Relaxed structures: LaBi2O4Br

A uniaxial stress strained LaBi2O4Br along [100]. Positive strain is tensile. Indices refer to the conventional cell of the ordered crystal (P4/mmm). The atoms and the rest of the lattice relaxed, so that the only stress is the imposed one.

LaBi2O4Br (P4/mmm), relaxed in vdW-DF3-opt1 (Quantum ESPRESSO):
{"group": "P4/mmm", "cell": {"a": 3.974, "c": 9.243}, "sites": [["Bi", "2h", 0.5, 0.5, 0.2783], ["Br", "1b", 0, 0, 0.5], ["La", "1a", 0, 0, 0], ["O", "4i", 0, 0.5, 0.1618]]}

LaBi2O4Br (P4/mmm), relaxed in r2SCAN+D3(BJ)-ATM (our DFT code):
{"group": "P4/mmm", "cell": {"a": 3.965, "c": 9.32}, "sites": [["Bi", "2h", 0.5, 0.5, 0.2761], ["Br", "1b", 0, 0, 0.5], ["La", "1a", 0, 0, 0], ["O", "4i", 0, 0.5, 0.1624]]}

LaBi2O4Br (P4/mmm), relaxed in WC (SIESTA):
{"group": "P4/mmm", "cell": {"a": 3.991, "c": 9.218}, "sites": [["Bi", "2h", 0.5, 0.5, 0.2809], ["Br", "1b", 0, 0, 0.5], ["La", "1a", 0, 0, 0], ["O", "4i", 0, 0.5, 0.1615]]}

LaBi2O4Br (P4/mmm), -1.6% uniaxial strain along [100], relaxed in r2SCAN (our DFT code):
{"group": "Pmmm", "cell": {"a": 3.911, "b": 4.003, "c": 9.435}, "sites": [["Bi", "2t", 0.5, 0.5, 0.2743], ["Br", "1c", 0, 0, 0.5], ["La", "1a", 0, 0, 0], ["O", "2r", 0, 0.5, 0.1592], ["O", "2s", 0.5, 0, 0.1632]]}

LaBi2O4Br (P4/mmm), -1.6% uniaxial strain along [100], relaxed in PBEsol (our DFT code):
{"group": "Pmmm", "cell": {"a": 3.891, "b": 3.982, "c": 9.267}, "sites": [["Bi", "2t", 0.5, 0.5, 0.2784], ["Br", "1c", 0, 0, 0.5], ["La", "1a", 0, 0, 0], ["O", "2r", 0, 0.5, 0.1601], ["O", "2s", 0.5, 0, 0.1642]]}

LaBi2O4Br (P4/mmm), -1.6% uniaxial strain along [100], relaxed in vdW-DF3-opt1 (Quantum ESPRESSO):
{"group": "Pmmm", "cell": {"a": 3.91, "b": 4.003, "c": 9.277}, "sites": [["Bi", "2t", 0.5, 0.5, 0.2787], ["Br", "1c", 0, 0, 0.5], ["La", "1a", 0, 0, 0], ["O", "2r", 0, 0.5, 0.1596], ["O", "2s", 0.5, 0, 0.1639]]}

LaBi2O4Br (P4/mmm), -1.6% uniaxial strain along [100], relaxed in r2SCAN+D3(BJ)-ATM (our DFT code):
{"group": "Pmmm", "cell": {"a": 3.901, "b": 3.992, "c": 9.356}, "sites": [["Bi", "2t", 0.5, 0.5, 0.2764], ["Br", "1c", 0, 0, 0.5], ["La", "1a", 0, 0, 0], ["O", "2r", 0, 0.5, 0.1603], ["O", "2s", 0.5, 0, 0.1643]]}

LaBi2O4Br (P4/mmm), -1.6% uniaxial strain along [100], relaxed in WC (SIESTA):
{"group": "Pmmm", "cell": {"a": 3.927, "b": 4.019, "c": 9.25}, "sites": [["Bi", "2t", 0.5, 0.5, 0.2813], ["Br", "1c", 0, 0, 0.5], ["La", "1a", 0, 0, 0], ["O", "2r", 0, 0.5, 0.1593], ["O", "2s", 0.5, 0, 0.1637]]}

LaBi2O4Br (P4/mmm), -0.8% uniaxial strain along [100], relaxed in r2SCAN (our DFT code):
{"group": "Pmmm", "cell": {"a": 3.942, "b": 3.988, "c": 9.419}, "sites": [["Bi", "2t", 0.5, 0.5, 0.2741], ["Br", "1c", 0, 0, 0.5], ["La", "1a", 0, 0, 0], ["O", "2r", 0, 0.5, 0.1602], ["O", "2s", 0.5, 0, 0.1622]]}

LaBi2O4Br (P4/mmm), -0.8% uniaxial strain along [100], relaxed in PBEsol (our DFT code):
{"group": "Pmmm", "cell": {"a": 3.923, "b": 3.968, "c": 9.25}, "sites": [["Bi", "2t", 0.5, 0.5, 0.2782], ["Br", "1c", 0, 0, 0.5], ["La", "1a", 0, 0, 0], ["O", "2r", 0, 0.5, 0.1611], ["O", "2s", 0.5, 0, 0.1632]]}

LaBi2O4Br (P4/mmm), -0.8% uniaxial strain along [100], relaxed in vdW-DF3-opt1 (Quantum ESPRESSO):
{"group": "Pmmm", "cell": {"a": 3.942, "b": 3.988, "c": 9.261}, "sites": [["Bi", "2t", 0.5, 0.5, 0.2785], ["Br", "1c", 0, 0, 0.5], ["La", "1a", 0, 0, 0], ["O", "2r", 0, 0.5, 0.1607], ["O", "2s", 0.5, 0, 0.1628]]}

LaBi2O4Br (P4/mmm), -0.8% uniaxial strain along [100], relaxed in r2SCAN+D3(BJ)-ATM (our DFT code):
{"group": "Pmmm", "cell": {"a": 3.933, "b": 3.978, "c": 9.339}, "sites": [["Bi", "2t", 0.5, 0.5, 0.2763], ["Br", "1c", 0, 0, 0.5], ["La", "1a", 0, 0, 0], ["O", "2r", 0, 0.5, 0.1613], ["O", "2s", 0.5, 0, 0.1633]]}

LaBi2O4Br (P4/mmm), -0.8% uniaxial strain along [100], relaxed in WC (SIESTA):
{"group": "Pmmm", "cell": {"a": 3.959, "b": 4.005, "c": 9.234}, "sites": [["Bi", "2t", 0.5, 0.5, 0.2811], ["Br", "1c", 0, 0, 0.5], ["La", "1a", 0, 0, 0], ["O", "2r", 0, 0.5, 0.1604], ["O", "2s", 0.5, 0, 0.1626]]}

LaBi2O4Br (P4/mmm), +0.8% uniaxial strain along [100], relaxed in r2SCAN (our DFT code):
{"group": "Pmmm", "cell": {"a": 3.96, "b": 4.006, "c": 9.387}, "sites": [["Bi", "2t", 0.5, 0.5, 0.2738], ["Br", "1c", 0, 0, 0.5], ["La", "1a", 0, 0, 0], ["O", "2r", 0, 0.5, 0.1603], ["O", "2s", 0.5, 0, 0.1622]]}

LaBi2O4Br (P4/mmm), +0.8% uniaxial strain along [100], relaxed in PBEsol (our DFT code):
{"group": "Pmmm", "cell": {"a": 3.941, "b": 3.986, "c": 9.217}, "sites": [["Bi", "2t", 0.5, 0.5, 0.2779], ["Br", "1c", 0, 0, 0.5], ["La", "1a", 0, 0, 0], ["O", "2r", 0, 0.5, 0.1612], ["O", "2s", 0.5, 0, 0.1631]]}

LaBi2O4Br (P4/mmm), +0.8% uniaxial strain along [100], relaxed in vdW-DF3-opt1 (Quantum ESPRESSO):
{"group": "Pmmm", "cell": {"a": 3.96, "b": 4.006, "c": 9.227}, "sites": [["Bi", "2t", 0.5, 0.5, 0.2782], ["Br", "1c", 0, 0, 0.5], ["La", "1a", 0, 0, 0], ["O", "2r", 0, 0.5, 0.1608], ["O", "2s", 0.5, 0, 0.1628]]}

LaBi2O4Br (P4/mmm), +0.8% uniaxial strain along [100], relaxed in r2SCAN+D3(BJ)-ATM (our DFT code):
{"group": "Pmmm", "cell": {"a": 3.95, "b": 3.996, "c": 9.304}, "sites": [["Bi", "2t", 0.5, 0.5, 0.276], ["Br", "1c", 0, 0, 0.5], ["La", "1a", 0, 0, 0], ["O", "2r", 0, 0.5, 0.1614], ["O", "2s", 0.5, 0, 0.1633]]}

LaBi2O4Br (P4/mmm), +0.8% uniaxial strain along [100], relaxed in WC (SIESTA):
{"group": "Pmmm", "cell": {"a": 3.978, "b": 4.023, "c": 9.198}, "sites": [["Bi", "2t", 0.5, 0.5, 0.2808], ["Br", "1c", 0, 0, 0.5], ["La", "1a", 0, 0, 0], ["O", "2r", 0, 0.5, 0.1605], ["O", "2s", 0.5, 0, 0.1626]]}

LaBi2O4Br (P4/mmm), +1.6% uniaxial strain along [100], relaxed in r2SCAN (our DFT code):
{"group": "Pmmm", "cell": {"a": 3.947, "b": 4.038, "c": 9.371}, "sites": [["Bi", "2t", 0.5, 0.5, 0.2736], ["Br", "1c", 0, 0, 0.5], ["La", "1a", 0, 0, 0], ["O", "2r", 0, 0.5, 0.1593], ["O", "2s", 0.5, 0, 0.1631]]}

LaBi2O4Br (P4/mmm), +1.6% uniaxial strain along [100], relaxed in PBEsol (our DFT code):
{"group": "Pmmm", "cell": {"a": 3.927, "b": 4.018, "c": 9.201}, "sites": [["Bi", "2t", 0.5, 0.5, 0.2777], ["Br", "1c", 0, 0, 0.5], ["La", "1a", 0, 0, 0], ["O", "2r", 0, 0.5, 0.1602], ["O", "2s", 0.5, 0, 0.1641]]}

LaBi2O4Br (P4/mmm), +1.6% uniaxial strain along [100], relaxed in vdW-DF3-opt1 (Quantum ESPRESSO):
{"group": "Pmmm", "cell": {"a": 3.946, "b": 4.037, "c": 9.211}, "sites": [["Bi", "2t", 0.5, 0.5, 0.278], ["Br", "1c", 0, 0, 0.5], ["La", "1a", 0, 0, 0], ["O", "2r", 0, 0.5, 0.1598], ["O", "2s", 0.5, 0, 0.1638]]}

LaBi2O4Br (P4/mmm), +1.6% uniaxial strain along [100], relaxed in r2SCAN+D3(BJ)-ATM (our DFT code):
{"group": "Pmmm", "cell": {"a": 3.937, "b": 4.028, "c": 9.289}, "sites": [["Bi", "2t", 0.5, 0.5, 0.2758], ["Br", "1c", 0, 0, 0.5], ["La", "1a", 0, 0, 0], ["O", "2r", 0, 0.5, 0.1604], ["O", "2s", 0.5, 0, 0.1643]]}

LaBi2O4Br (P4/mmm), +1.6% uniaxial strain along [100], relaxed in WC (SIESTA):
{"group": "Pmmm", "cell": {"a": 3.965, "b": 4.055, "c": 9.181}, "sites": [["Bi", "2t", 0.5, 0.5, 0.2807], ["Br", "1c", 0, 0, 0.5], ["La", "1a", 0, 0, 0], ["O", "2r", 0, 0.5, 0.1594], ["O", "2s", 0.5, 0, 0.1636]]}

LaBi2O4Br (P4/mmm), +1.6% uniaxial strain along [100], other dimensions held, relaxed in r2SCAN (our DFT code):
{"group": "Pmmm", "cell": {"a": 3.974, "b": 4.038, "c": 9.403}, "sites": [["Bi", "2t", 0.5, 0.5, 0.2722], ["Br", "1c", 0, 0, 0.5], ["La", "1a", 0, 0, 0], ["O", "2r", 0, 0.5, 0.1593], ["O", "2s", 0.5, 0, 0.1618]]}

LaBi2O4Br (P4/mmm), +1.6% uniaxial strain along [100], other dimensions held, relaxed in PBEsol (our DFT code):
{"group": "Pmmm", "cell": {"a": 3.954, "b": 4.018, "c": 9.233}, "sites": [["Bi", "2t", 0.5, 0.5, 0.2762], ["Br", "1c", 0, 0, 0.5], ["La", "1a", 0, 0, 0], ["O", "2r", 0, 0.5, 0.1601], ["O", "2s", 0.5, 0, 0.1628]]}

LaBi2O4Br (P4/mmm), +1.6% uniaxial strain along [100], other dimensions held, relaxed in vdW-DF3-opt1 (Quantum ESPRESSO):
{"group": "Pmmm", "cell": {"a": 3.974, "b": 4.037, "c": 9.244}, "sites": [["Bi", "2t", 0.5, 0.5, 0.2765], ["Br", "1c", 0, 0, 0.5], ["La", "1a", 0, 0, 0], ["O", "2r", 0, 0.5, 0.1597], ["O", "2s", 0.5, 0, 0.1624]]}

LaBi2O4Br (P4/mmm), +1.6% uniaxial strain along [100], other dimensions held, relaxed in r2SCAN+D3(BJ)-ATM (our DFT code):
{"group": "Pmmm", "cell": {"a": 3.964, "b": 4.028, "c": 9.321}, "sites": [["Bi", "2t", 0.5, 0.5, 0.2744], ["Br", "1c", 0, 0, 0.5], ["La", "1a", 0, 0, 0], ["O", "2r", 0, 0.5, 0.1604], ["O", "2s", 0.5, 0, 0.163]]}

LaBi2O4Br (P4/mmm), +1.6% uniaxial strain along [100], other dimensions held, relaxed in WC (SIESTA):
{"group": "Pmmm", "cell": {"a": 3.991, "b": 4.055, "c": 9.217}, "sites": [["Bi", "2t", 0.5, 0.5, 0.2791], ["Br", "1c", 0, 0, 0.5], ["La", "1a", 0, 0, 0], ["O", "2r", 0, 0.5, 0.1593], ["O", "2s", 0.5, 0, 0.1623]]}
